Relaxed structures: I41/amd Sn(100) on Pm-3m TiRe(110)

3 cells of Sn(100) on 4 of TiRe(110), with [001] along [001]; the film is strained by +0.1% and −2.8% in the plane and +1.1% along its normal. The learned potential PET-MAD placed the film on the substrate, for up to three pairs of terminations. DFT then relaxed up to 6 Å on each side of the interface, with the rest of the substrate held and the rest of the film rigid, and the same atoms of each slab alone.

The interface (Re24Sn24Ti24), relaxed in r2SCAN+rVV10:
72
Lattice="3.0969 0 0 0 17.5187 0 0 0 35.84" pbc="T T F"
Ti 0.002 2.188 6.887
Ti 0.002 6.567 6.887
Ti 0.002 10.947 6.887
Ti 0.002 15.327 6.887
Re 1.549 4.374 6.966
Re 1.549 8.754 6.966
Re 1.549 13.134 6.966
Re 1.549 17.513 6.966
Re 1.55 2.188 9.021
Re 1.55 6.568 9.021
Re 1.55 10.947 9.021
Re 1.55 15.327 9.021
Ti 0.002 4.378 9.083
Ti 0.002 8.757 9.083
Ti 0.002 13.137 9.083
Ti 0.002 17.517 9.083
Re 1.549 -0.001 11.242
Ti 3.096 2.19 11.232
Re 1.549 4.379 11.242
Ti 3.096 6.569 11.232
Re 1.549 8.759 11.242
Ti 3.096 10.949 11.232
Re 1.549 13.138 11.242
Ti 3.096 15.329 11.232
Ti 0.016 -0.001 13.43
Re 1.561 2.19 13.424
Ti 3.096 4.379 13.431
Re 1.535 6.568 13.424
Ti 3.08 8.759 13.43
Re 1.535 10.949 13.424
Ti 3.096 13.138 13.431
Re 1.561 15.327 13.424
Re 1.59 0 15.624
Ti 0.032 2.186 15.623
Re 1.548 4.38 15.63
Ti 3.065 6.573 15.623
Re 1.507 8.759 15.625
Ti 3.065 10.945 15.623
Re 1.548 13.139 15.63
Ti 0.032 15.332 15.623
Ti 0.085 0 17.714
Ti 0 4.38 17.709
Ti 3.012 8.759 17.715
Ti 0.001 13.139 17.709
Re 1.611 2.175 17.876
Re 1.486 6.585 17.876
Re 1.486 10.934 17.877
Re 1.611 15.344 17.877
Sn 1.665 0 20.138
Sn 0.12 2.834 20.114
Sn 2.978 5.926 20.114
Sn 1.432 8.76 20.138
Sn 2.977 11.594 20.114
Sn 0.12 14.685 20.114
Sn 2.186 0.001 23.065
Sn 0.213 2.868 23.063
Sn 2.891 5.893 23.063
Sn 0.91 8.761 23.065
Sn 2.891 11.629 23.064
Sn 0.215 14.654 23.063
Sn 1.905 0.001 26.065
Sn 1.196 2.916 26.065
Sn 1.905 5.841 26.065
Sn 1.196 8.756 26.065
Sn 1.905 11.68 26.065
Sn 1.196 14.595 26.065
Sn 2.697 0.002 28.967
Sn 0.385 2.924 28.965
Sn 2.697 5.841 28.967
Sn 0.385 8.764 28.965
Sn 2.697 11.681 28.967
Sn 0.385 14.603 28.965

The strained slab of I41/amd Sn(100) alone (Sn24), relaxed in r2SCAN+rVV10:
24
Lattice="3.0969 0 0 0 17.5187 0 0 0 22.4" pbc="T T F"
Sn 1.619 0.001 6.922
Sn 1.401 2.922 6.895
Sn 1.609 5.842 6.925
Sn 1.381 8.763 6.887
Sn 1.622 11.682 6.922
Sn 1.374 14.601 6.884
Sn 2.798 0.001 9.68
Sn 0.3 2.922 9.679
Sn 2.802 5.843 9.68
Sn 0.311 8.763 9.679
Sn 2.798 11.682 9.68
Sn 0.313 14.601 9.679
Sn 1.91 0.005 12.653
Sn 1.201 2.92 12.653
Sn 1.91 5.845 12.653
Sn 1.201 8.76 12.653
Sn 1.91 11.684 12.653
Sn 1.201 14.599 12.653
Sn 2.702 0.006 15.555
Sn 0.389 2.928 15.553
Sn 2.702 5.845 15.555
Sn 0.389 8.768 15.553
Sn 2.702 11.685 15.555
Sn 0.389 14.607 15.553
